Relaxed structures: Pnma LaYO3(001) on F-43m DyNiSb(110)

1 cell of LaYO3(001) on 2 of DyNiSb(110), with [100] along [001]; the film is strained by +4.9% and +3.6% in the plane and −3.6% along its normal. The learned potential PET-MAD placed the film on the substrate, for up to three pairs of terminations. DFT then relaxed up to 6 Å on each side of the interface, with the rest of the substrate held and the rest of the film rigid, and the same atoms of each slab alone.

The interface (20 Dy, 14 La, 20 Ni, 42 O, 20 Sb and 14 Y atoms), relaxed in r2SCAN+rVV10:
130
Lattice="0 6.2937 0 -8.9006 0 0 0 0 56" pbc="T T F"
Sb -6.675 0.064 7.582
Sb -2.225 0.064 7.582
Dy -6.678 3.194 7.641
Dy -2.228 3.194 7.641
Ni -4.454 1.507 7.834
Ni -0.004 1.507 7.834
Sb -4.452 3.159 9.873
Sb -0.002 3.159 9.873
Ni -6.676 4.696 9.891
Ni -2.225 4.696 9.891
Dy -4.45 6.29 9.897
Dy 0 6.29 9.897
Sb -6.675 0 12.127
Sb -2.225 0 12.127
Ni -4.45 1.573 12.127
Ni 0 1.573 12.127
Dy -6.675 3.147 12.127
Dy -2.225 3.147 12.127
Dy -4.45 0 14.352
Dy 0 0 14.352
Sb -4.45 3.147 14.352
Sb 0 3.147 14.352
Ni -6.675 4.72 14.352
Ni -2.225 4.72 14.352
Sb -6.675 0 16.577
Sb -2.225 0 16.577
Ni -4.45 1.573 16.577
Ni 0 1.573 16.577
Dy -6.675 3.147 16.577
Dy -2.225 3.147 16.577
Dy -4.45 0 18.802
Dy 0 0 18.802
Sb -4.45 3.147 18.802
Sb 0 3.147 18.802
Ni -6.675 4.72 18.802
Ni -2.225 4.72 18.802
Sb -6.675 0 21.028
Sb -2.225 0 21.028
Ni -4.45 1.573 21.028
Ni 0 1.573 21.028
Dy -6.675 3.147 21.028
Dy -2.225 3.147 21.028
Sb -8.896 3.147 23.244
Sb -4.454 3.147 23.244
Ni -6.675 4.722 23.239
Ni -2.225 4.729 23.228
Dy -8.894 6.289 23.257
Dy -4.457 6.289 23.257
Ni -8.894 1.556 25.43
Ni -4.456 1.555 25.431
Dy -2.225 3.138 25.446
Sb -6.675 0.044 25.518
Sb -2.225 0.026 25.47
Dy -6.675 3.156 25.474
Ni -2.225 4.589 27.44
Ni -6.675 4.65 27.545
Sb -8.892 3.149 27.757
Sb -4.457 3.148 27.758
Dy -4.39 6.251 27.757
Dy -0.059 6.252 27.754
O -0.357 6.184 29.848
O -4.091 6.181 29.851
La -2.221 4.803 30.641
La -6.677 5.211 30.555
O -6.674 1.262 30.774
Y -8.883 1.863 30.856
Y -4.466 1.86 30.86
O -2.224 2.424 31.313
O -8.29 3.92 31.696
O -5.075 3.91 31.701
O -8.653 1.003 32.806
O -4.694 0.999 32.812
O -2.228 5.47 32.775
La -6.673 2.273 33.415
Y -8.895 5.146 33.565
Y -4.46 5.14 33.566
La -2.223 1.63 33.714
O -6.68 4.789 34.214
O -3.776 3.305 34.701
O -0.675 3.319 34.709
O -3.796 0.051 35.316
O -0.689 0.094 35.285
O -6.674 1.578 35.666
La -2.231 4.764 36.253
Y -4.45 1.953 36.403
Y -0.001 1.953 36.399
La -6.672 5.439 36.549
O -2.231 2.328 37.135
O -8.225 3.821 37.511
O -5.116 3.852 37.489
O -8.217 0.669 38.115
O -5.11 0.707 38.143
O -2.232 5.473 38.494
La -6.671 2.293 39.081
Y -4.452 5.102 39.228
Y -0.002 5.101 39.23
La -2.231 1.616 39.376
O -6.675 4.725 39.965
O -3.793 3.2 40.316
O -0.682 3.236 40.34
O -0.689 0.094 40.942
O -3.796 0.051 40.974
O -6.674 1.578 41.323
La -2.231 4.764 41.91
Y -4.45 1.953 42.06
Y -0.001 1.953 42.056
La -6.672 5.439 42.206
O -2.231 2.328 42.792
O -5.116 3.852 43.147
O -8.225 3.821 43.168
O -8.217 0.669 43.772
O -5.11 0.707 43.8
O -2.226 5.435 44.207
La -6.677 2.35 44.716
Y -4.44 5.127 44.906
Y -0.014 5.12 44.904
La -2.24 1.596 45.092
O -6.677 4.774 45.636
O -4.186 2.995 45.671
O -0.284 2.988 45.667
O -3.727 0.136 46.671
O -0.726 0.136 46.671
O -6.681 1.552 47.359
Y -4.46 2.233 47.603
Y -0.005 2.227 47.599
O -2.233 2.63 47.805
La -2.225 4.957 47.844
La -6.683 5.338 47.822
O -8.656 4.256 48.398
O -4.714 4.258 48.403

The strained slab of Pnma LaYO3(001) alone (14 La, 42 O and 14 Y atoms), relaxed in r2SCAN+rVV10:
70
Lattice="0 6.2937 0 -8.9006 0 0 0 0 32" pbc="T T F"
O -4.194 6.007 6.832
O -0.259 6.011 6.826
O -6.675 1.332 7.419
La -2.224 4.928 7.416
La -6.677 5.301 7.421
Y -0.001 1.74 7.645
Y -4.449 1.738 7.652
O -2.225 2.383 7.919
O -8.21 3.806 8.55
O -5.152 3.8 8.553
O -8.615 0.957 9.565
O -4.735 0.954 9.573
O -2.228 5.49 9.59
La -6.676 2.342 10.16
Y -4.455 5.112 10.329
Y 0.001 5.117 10.327
La -2.221 1.605 10.522
O -6.68 4.796 10.995
O -3.758 3.289 11.463
O -0.689 3.3 11.469
O -3.795 0.059 12.086
O -0.689 0.102 12.055
O -6.674 1.586 12.435
La -2.231 4.772 13.023
Y -4.449 1.961 13.172
Y 0 1.961 13.168
La -6.671 5.447 13.318
O -2.231 2.336 13.905
O -8.224 3.829 14.281
O -5.115 3.86 14.259
O -8.216 0.677 14.884
O -5.109 0.715 14.913
O -2.231 5.481 15.263
La -6.67 2.301 15.851
Y -4.451 5.11 15.997
Y -0.001 5.109 15.999
La -2.23 1.624 16.146
O -6.675 4.733 16.734
O -3.792 3.208 17.086
O -0.681 3.244 17.11
O -3.795 0.059 17.743
O -0.689 0.102 17.712
O -6.674 1.586 18.093
La -2.231 4.772 18.68
Y -4.449 1.961 18.829
Y 0 1.961 18.826
La -6.671 5.447 18.976
O -2.231 2.336 19.562
O -8.224 3.829 19.938
O -5.115 3.86 19.916
O -8.216 0.677 20.541
O -5.109 0.715 20.57
O -2.225 5.442 20.977
La -6.677 2.358 21.486
Y -4.44 5.135 21.675
Y -0.014 5.128 21.673
La -2.239 1.604 21.861
O -4.186 3.003 22.441
O -0.283 2.996 22.436
O -6.676 4.782 22.406
O -3.726 0.144 23.44
O -0.725 0.143 23.44
O -6.68 1.56 24.128
Y -4.46 2.241 24.373
Y -0.005 2.235 24.368
O -2.232 2.638 24.574
La -2.225 4.965 24.614
La -6.682 5.346 24.592
O -8.655 4.264 25.167
O -4.713 4.265 25.172
